Relaxed structures: P2/c InTaO4(010) on I-42d CuBS2(101)

2 cells of InTaO4(010) on 2 of CuBS2(101), with [100] along [010]; the film is strained by +3.2% and −0.7% in the plane and −1.4% along its normal. The learned potential PET-MAD placed the film on the substrate, for up to three pairs of terminations. DFT then relaxed up to 6 Å on each side of the interface, with the rest of the substrate held and the rest of the film rigid, and the same atoms of each slab alone.

The interface (20 B, 20 Cu, 16 In, 64 O, 40 S and 16 Ta atoms), relaxed in r2SCAN+rVV10:
176
Lattice="4.9743 0 0 0 10.2938 0 0 0 57.6" pbc="T T F"
S 1.211 3.147 6.934
S 3.699 8.294 6.934
S 3.466 1.064 7.563
S 0.979 6.211 7.563
B 0.268 4.503 7.75
B 2.755 9.65 7.75
B 2.464 2.561 8.239
B 4.951 7.708 8.239
S 3.653 4.152 8.581
S 1.166 9.299 8.581
Cu 4.912 0.728 9.309
Cu 2.424 5.875 9.309
S 1.515 2.241 9.896
S 4.003 7.388 9.896
Cu 0.007 3.855 10.39
Cu 2.494 9.002 10.39
S 3.728 0.425 11.203
S 1.241 5.572 11.203
B 2.484 1.873 11.522
B 4.971 7.02 11.522
S 3.468 3.468 12.058
S 0.981 8.615 12.058
B 2.487 5.055 12.602
B 0 10.202 12.602
S 1.244 1.368 12.916
S 3.731 6.515 12.916
Cu 0 3.083 13.691
Cu 2.487 8.229 13.691
S 1.507 4.67 14.235
S 3.994 9.817 14.235
Cu 2.487 1.11 14.779
Cu 0 6.257 14.779
S 3.731 2.824 15.554
S 1.244 7.971 15.554
B 2.487 4.284 15.868
B 0 9.431 15.868
S 0.981 0.725 16.413
S 3.468 5.872 16.413
B 0 2.312 16.957
B 2.487 7.459 16.957
S 1.244 3.772 17.271
S 3.731 8.919 17.271
Cu 2.487 0.339 18.046
Cu 0 5.486 18.046
S 3.994 1.927 18.59
S 1.507 7.073 18.59
Cu 2.487 3.514 19.134
Cu 0 8.661 19.134
S 1.244 0.081 19.909
S 3.731 5.228 19.909
B 0 1.541 20.223
B 2.487 6.688 20.223
S 0.981 3.128 20.767
S 3.468 8.275 20.767
B 0 4.716 21.312
B 2.487 9.863 21.312
S 3.731 1.029 21.626
S 1.244 6.176 21.626
Cu 2.487 2.743 22.401
Cu 0 7.89 22.401
S 1.501 9.492 22.928
S 3.998 4.314 22.971
Cu 4.952 0.755 23.494
Cu 2.439 5.86 23.515
S 3.678 7.616 24.185
S 1.255 2.453 24.267
B 0.009 3.907 24.612
B 2.47 9.09 24.554
S 3.518 0.322 25.159
S 0.945 5.514 25.166
B 4.89 7.162 25.585
B 2.472 1.879 25.673
S 1.16 8.618 25.903
S 3.713 3.389 26.05
Cu 2.654 5.321 26.529
Cu 4.658 10.218 27.085
S 1.555 1.334 27.247
S 4.169 6.786 27.295
Cu 0.189 3.064 27.634
Cu 2.432 8.022 27.652
O 4.019 10.235 29.066
O 1.369 8.503 29.242
O 1.196 3.438 29.259
O 3.628 4.963 29.408
In 2.585 1.631 29.526
In 2.583 6.712 29.833
Ta 0.131 9.368 30.349
Ta 4.94 4.202 30.452
O 1.191 0.686 30.816
O 3.934 2.528 30.846
O 1.052 5.831 30.873
O 4.02 7.782 30.868
O 1.074 3.253 32.041
O 1.176 8.383 32.009
O 4.021 10.287 31.957
O 3.954 5.2 32.083
Ta 0.074 1.612 32.444
Ta 0.085 6.806 32.485
In 2.583 9.361 33.239
In 2.54 4.187 33.268
O 1.363 0.837 33.598
O 3.753 2.386 33.598
O 1.364 5.997 33.623
O 3.768 7.585 33.63
O 1.365 3.421 34.959
O 3.76 4.978 34.957
O 1.365 8.568 34.959
O 3.76 10.125 34.957
In 2.562 1.626 35.307
In 2.562 6.773 35.307
Ta 0.074 4.199 36.114
Ta 0.074 9.346 36.114
O 1.124 0.678 36.549
O 1.124 5.824 36.549
O 3.999 2.573 36.551
O 3.999 7.72 36.551
O 3.996 0.002 37.712
O 1.125 3.25 37.714
O 3.996 5.149 37.712
O 1.125 8.397 37.714
Ta 0.074 1.625 38.15
Ta 0.074 6.772 38.15
In 2.561 4.199 38.956
In 2.561 9.346 38.956
O 1.365 0.847 39.306
O 3.76 2.406 39.307
O 1.365 5.994 39.306
O 3.76 7.553 39.307
O 1.365 3.421 40.662
O 3.76 4.978 40.66
O 1.365 8.568 40.662
O 3.76 10.125 40.66
In 2.562 1.626 41.01
In 2.562 6.773 41.01
Ta 0.074 4.199 41.817
Ta 0.074 9.346 41.817
O 1.124 0.678 42.252
O 3.999 2.573 42.254
O 1.124 5.824 42.252
O 3.999 7.72 42.254
O 3.996 0.002 43.415
O 1.125 3.25 43.417
O 3.996 5.149 43.415
O 1.125 8.397 43.417
Ta 0.074 1.625 43.853
Ta 0.074 6.772 43.853
In 2.561 4.199 44.66
In 2.561 9.346 44.66
O 1.365 0.847 45.009
O 3.76 2.406 45.01
O 1.365 5.994 45.009
O 3.76 7.553 45.01
O 1.366 3.417 46.344
O 3.761 4.983 46.341
O 1.366 8.564 46.344
O 3.761 10.13 46.341
In 2.563 1.626 46.721
In 2.563 6.773 46.721
Ta 0.075 4.2 47.477
Ta 0.075 9.347 47.477
O 1.128 0.655 47.94
O 3.999 2.592 47.942
O 1.128 5.802 47.94
O 3.999 7.739 47.942
O 3.977 0.052 49.083
O 1.143 3.2 49.088
O 3.977 5.199 49.083
O 1.143 8.347 49.088
Ta 0.069 1.628 49.612
Ta 0.069 6.775 49.612
In 2.558 4.205 50.159
In 2.558 9.351 50.159
O 1.266 0.649 50.687
O 3.846 2.608 50.686
O 1.266 5.796 50.687
O 3.846 7.755 50.686

The strained slab of P2/c InTaO4(010) alone (16 In, 64 O and 16 Ta atoms), relaxed in r2SCAN+rVV10:
96
Lattice="4.9743 0 0 0 10.2938 0 0 0 34.56" pbc="T T F"
O 3.857 0.027 6.568
O 1.274 3.223 6.568
O 3.857 5.174 6.568
O 1.274 8.37 6.568
In 2.566 1.625 7.087
In 2.566 6.772 7.087
Ta 0.079 4.198 7.644
Ta 0.079 9.345 7.644
O 1.153 0.625 8.18
O 3.979 2.625 8.18
O 1.153 5.772 8.18
O 3.979 7.772 8.18
O 4 0.02 9.313
O 1.132 3.229 9.313
O 4 5.167 9.313
O 1.132 8.376 9.313
Ta 0.079 1.625 9.779
Ta 0.079 6.771 9.779
In 2.566 4.198 10.542
In 2.566 9.345 10.542
O 1.368 0.842 10.917
O 3.765 2.407 10.918
O 1.368 5.989 10.917
O 3.765 7.554 10.918
O 1.37 3.419 12.256
O 3.764 4.976 12.254
O 1.37 8.566 12.256
O 3.764 10.123 12.254
In 2.567 1.624 12.604
In 2.567 6.771 12.604
Ta 0.079 4.197 13.41
Ta 0.079 9.344 13.41
O 1.129 0.675 13.846
O 4.004 2.571 13.847
O 1.129 5.822 13.846
O 4.004 7.717 13.847
O 4.001 0 15.008
O 1.129 3.248 15.011
O 4.001 5.147 15.008
O 1.129 8.395 15.011
Ta 0.079 1.623 15.446
Ta 0.079 6.77 15.446
In 2.566 4.197 16.253
In 2.566 9.344 16.253
O 1.37 0.845 16.603
O 3.765 2.404 16.603
O 1.37 5.992 16.603
O 3.765 7.551 16.603
O 1.37 3.419 17.959
O 3.764 4.976 17.957
O 1.37 8.566 17.959
O 3.764 10.123 17.957
In 2.567 1.624 18.307
In 2.567 6.771 18.307
Ta 0.079 4.197 19.113
Ta 0.079 9.344 19.113
O 1.129 0.675 19.549
O 1.129 5.822 19.549
O 4.004 2.571 19.55
O 4.004 7.717 19.55
O 4.001 0 20.711
O 1.129 3.248 20.714
O 4.001 5.147 20.711
O 1.129 8.395 20.714
Ta 0.079 1.623 21.149
Ta 0.079 6.77 21.149
In 2.566 4.197 21.956
In 2.566 9.344 21.956
O 1.37 0.845 22.306
O 3.765 2.404 22.306
O 1.37 5.992 22.306
O 3.765 7.551 22.306
O 1.371 3.415 23.641
O 3.766 4.98 23.638
O 1.371 8.562 23.641
O 3.766 10.127 23.638
In 2.568 1.623 24.017
In 2.568 6.77 24.017
Ta 0.08 4.198 24.774
Ta 0.08 9.345 24.774
O 1.133 0.653 25.236
O 4.003 2.59 25.239
O 1.133 5.8 25.236
O 4.003 7.737 25.239
O 3.982 0.05 26.38
O 1.148 3.198 26.384
O 3.982 5.196 26.38
O 1.148 8.344 26.384
Ta 0.073 1.626 26.908
Ta 0.073 6.773 26.908
In 2.563 4.202 27.456
In 2.563 9.349 27.456
O 1.271 0.647 27.984
O 3.85 2.606 27.982
O 1.271 5.793 27.984
O 3.85 7.753 27.982

The interface (20 B, 20 Cu, 16 In, 64 O, 40 S and 16 Ta atoms), relaxed in r2SCAN+rVV10:
176
Lattice="4.9743 0 0 0 10.2938 0 0 0 57.6" pbc="T T F"
S 4.327 5.088 6.922
S 1.839 10.235 6.922
Cu 2.574 3.954 7.073
Cu 0.087 9.101 7.073
Cu 0.241 1.209 7.894
Cu 2.728 6.356 7.894
S 1.191 3.138 8.443
S 3.678 8.284 8.443
B 4.929 4.648 8.688
B 2.442 9.795 8.688
S 3.47 1.075 9.259
S 0.982 6.222 9.259
B 2.497 2.661 9.82
B 0.01 7.808 9.82
S 3.721 4.126 10.131
S 1.234 9.273 10.131
Cu 4.962 0.695 10.902
Cu 2.475 5.842 10.902
S 1.515 2.265 11.446
S 4.002 7.412 11.446
Cu 0 3.853 11.99
Cu 2.487 9 11.99
S 3.731 0.42 12.764
S 1.244 5.567 12.764
B 2.487 1.881 13.079
B 0 7.027 13.079
S 3.468 3.468 13.623
S 0.981 8.615 13.623
B 2.487 5.055 14.167
B 0 10.202 14.167
S 1.244 1.368 14.482
S 3.731 6.515 14.482
Cu 0 3.083 15.256
Cu 2.487 8.229 15.256
S 1.507 4.67 15.8
S 3.994 9.817 15.8
Cu 2.487 1.11 16.345
Cu 0 6.257 16.345
S 3.731 2.824 17.119
S 1.244 7.971 17.119
B 2.487 4.284 17.433
B 0 9.431 17.433
S 0.981 0.725 17.978
S 3.468 5.872 17.978
B 0 2.312 18.522
B 2.487 7.459 18.522
S 1.244 3.772 18.837
S 3.731 8.919 18.837
Cu 2.487 0.339 19.611
Cu 0 5.486 19.611
S 3.994 1.927 20.155
S 1.507 7.073 20.155
Cu 2.487 3.514 20.7
Cu 0 8.661 20.7
S 1.244 0.081 21.474
S 3.731 5.228 21.474
B 0 1.541 21.788
B 2.487 6.688 21.788
S 0.981 3.128 22.333
S 3.468 8.275 22.333
B 4.97 4.708 22.858
B 2.479 9.88 22.883
S 3.733 1.023 23.224
S 1.219 6.189 23.166
Cu 2.454 2.715 24.026
Cu 4.937 7.888 24.042
S 4.014 4.296 24.469
S 1.471 9.541 24.493
Cu 2.495 5.833 24.948
Cu 4.87 0.787 25.196
S 3.557 7.586 25.781
S 1.248 2.465 25.916
B 0.082 4.011 26.089
B 2.403 9.213 26.154
B 0.195 7.22 26.508
S 1.032 5.567 26.626
S 3.431 0.33 26.912
B 2.51 2.067 27.428
S 3.731 3.635 27.417
S 1.054 8.604 27.353
O 2.138 2.074 28.747
O 0.413 6.057 29.323
O 2.951 7.552 29.34
O 4.956 0.765 29.491
In 4.006 9.271 29.608
In 4.214 4.443 29.7
Ta 1.36 1.52 30.417
Ta 1.65 6.821 30.446
O 0.496 3.258 30.835
O 2.656 5.122 30.849
O 2.519 10.265 30.794
O 0.525 8.399 30.878
O 2.628 2.552 31.907
O 0.556 5.781 32.044
O 0.499 0.675 32.102
O 2.638 7.724 32.097
Ta 1.596 4.163 32.455
Ta 1.561 9.334 32.477
In 4.009 1.634 33.263
In 4.089 6.747 33.275
O 0.306 3.386 33.604
O 2.891 4.937 33.604
O 0.285 8.548 33.633
O 2.863 10.125 33.609
O 0.285 0.834 34.967
O 2.865 2.391 34.969
O 0.285 5.981 34.967
O 2.865 7.538 34.969
In 4.062 4.186 35.317
In 4.062 9.333 35.317
Ta 1.574 1.613 36.123
Ta 1.574 6.76 36.123
O 0.525 3.239 36.56
O 2.624 5.135 36.559
O 0.525 8.386 36.56
O 2.624 10.282 36.559
O 0.522 0.663 37.721
O 2.625 2.562 37.724
O 0.522 5.81 37.721
O 2.625 7.709 37.724
Ta 1.574 4.187 38.159
Ta 1.574 9.334 38.159
In 4.061 1.613 38.966
In 4.061 6.76 38.966
O 0.286 3.406 39.316
O 2.865 4.965 39.316
O 0.286 8.553 39.316
O 2.865 10.112 39.316
O 0.285 0.834 40.67
O 2.865 2.391 40.672
O 0.285 5.981 40.67
O 2.865 7.538 40.672
In 4.062 4.186 41.02
In 4.062 9.333 41.02
Ta 1.574 1.613 41.826
Ta 1.574 6.76 41.826
O 0.525 3.239 42.263
O 2.624 5.135 42.261
O 0.525 8.386 42.263
O 2.624 10.282 42.261
O 0.522 0.663 43.424
O 2.625 2.562 43.426
O 0.522 5.81 43.424
O 2.625 7.709 43.426
Ta 1.574 4.187 43.862
Ta 1.574 9.334 43.862
In 4.061 1.613 44.669
In 4.061 6.76 44.669
O 0.286 3.406 45.019
O 2.865 4.965 45.019
O 0.286 8.553 45.019
O 2.865 10.112 45.019
O 0.287 0.83 46.351
O 2.866 2.395 46.353
O 0.287 5.977 46.351
O 2.866 7.542 46.353
In 4.063 4.187 46.73
In 4.063 9.334 46.73
Ta 1.575 1.612 47.486
Ta 1.575 6.759 47.486
O 2.628 0.01 47.949
O 2.628 5.157 47.949
O 0.524 3.22 47.952
O 0.524 8.367 47.952
O 0.503 0.614 49.093
O 2.643 2.612 49.097
O 0.503 5.76 49.093
O 2.643 7.759 49.097
Ta 1.569 4.184 49.621
Ta 1.569 9.331 49.621
In 4.058 1.608 50.169
In 4.058 6.755 50.169
O 2.766 0.016 50.697
O 0.371 3.204 50.695
O 2.766 5.163 50.697
O 0.371 8.351 50.695
